Relaxed surfaces of LaY (R3m)

Miller indices refer to the conventional cell with roughly a = 3.7 Å, c = 53.8 Å. A slab's termination, or an adsorbate's site, needn't be the most stable one. Unless it was free, the lattice is the bulk crystal's, which may come from another functional.

A (0001) slab (3 La and 3 Y atoms, net moment 1 μB), relaxed in r2SCAN with the first 2 atoms held:
6
Lattice="3.7208 0 0 -1.8604 3.2223 0 0 0 30.3971" pbc="T T F"
Y 0 0 13.662
La 1.86 1.074 16.623
La 0 0 7.854
Y 1.86 1.074 10.747
Y 0 2.148 19.595
La 1.86 1.074 22.482

A (1 0 -1 10) slab (12 La and 12 Y atoms, net moment 1.1 μB), relaxed in r2SCAN with the first 12 atoms held:
24
Lattice="3.7208 0 0 0 20.8596 0 0 0 24.5669" pbc="T T F"
La 1.86 6.754 10.596
Y 0 17.206 10.582
La 1.86 10.538 10.828
La 0 20.85 10.899
Y 1.86 14.179 11.147
Y 0 3.624 11.222
Y 1.86 18.865 13.345
La 0 8.413 13.358
La 0 12.198 13.59
La 1.86 1.65 13.661
Y 0 15.838 13.91
Y 1.86 5.284 13.985
La 0 5.102 7.956
Y 1.86 15.554 7.985
La 0 8.854 8.206
La 1.86 19.193 8.279
Y 0 12.586 8.505
Y 1.86 2.055 8.597
Y 0 20.396 15.976
La 1.86 10.054 16.158
La 1.86 13.883 16.208
La 0 3.359 16.285
Y 1.86 17.446 16.519
Y 0 6.978 16.555

A (01-12) slab (12 La and 12 Y atoms, net moment 2.6 μB), relaxed in r2SCAN with the first 12 atoms held:
24
Lattice="3.7208 0 0 0 18.0103 0 0 0 26.6658" pbc="T T F"
Y 1.86 2.276 11.019
Y 0 11.426 11.037
La 0 17.231 11.734
La 1.86 8.362 11.75
La 0 5.132 12.444
Y 1.86 14.163 12.447
Y 0 1.892 14.219
Y 1.86 11.041 14.236
La 0 7.978 14.95
La 1.86 16.846 14.933
La 1.86 4.748 15.643
Y 0 13.778 15.647
Y 0 2.691 8.056
Y 1.86 11.901 8.063
La 0 8.829 8.493
La 1.86 17.605 8.488
La 1.86 5.54 9.285
Y 0 14.562 9.454
Y 1.86 1.531 17.241
Y 0 10.645 17.266
La 1.86 7.443 18.214
La 0 16.393 18.18
Y 1.86 13.358 18.628
La 0 4.295 18.832

A (01-18) slab (12 La and 12 Y atoms, net moment 1.4 μB), relaxed in r2SCAN with the first 12 atoms held:
24
Lattice="3.7208 0 0 0 19.8391 0 0 0 25.0506" pbc="T T F"
Y 1.86 8.321 10.735
La 1.86 18.218 10.724
La 0 11.455 11.05
La 0 1.66 11.11
Y 1.86 4.79 11.422
Y 1.86 14.578 11.359
Y 0 6.925 13.64
La 0 16.822 13.629
La 1.86 0.264 14.014
La 1.86 10.06 13.954
Y 0 3.394 14.326
Y 0 13.183 14.263
La 0 19.708 7.887
Y 0 9.717 8.021
La 1.86 12.811 8.137
La 1.86 3.027 8.211
Y 0 15.964 8.64
Y 0 6.155 8.721
Y 1.86 5.55 16.335
La 1.86 15.391 16.469
La 0 8.656 16.853
La 0 18.745 16.904
Y 1.86 11.735 17.013
Y 1.86 1.99 17.07
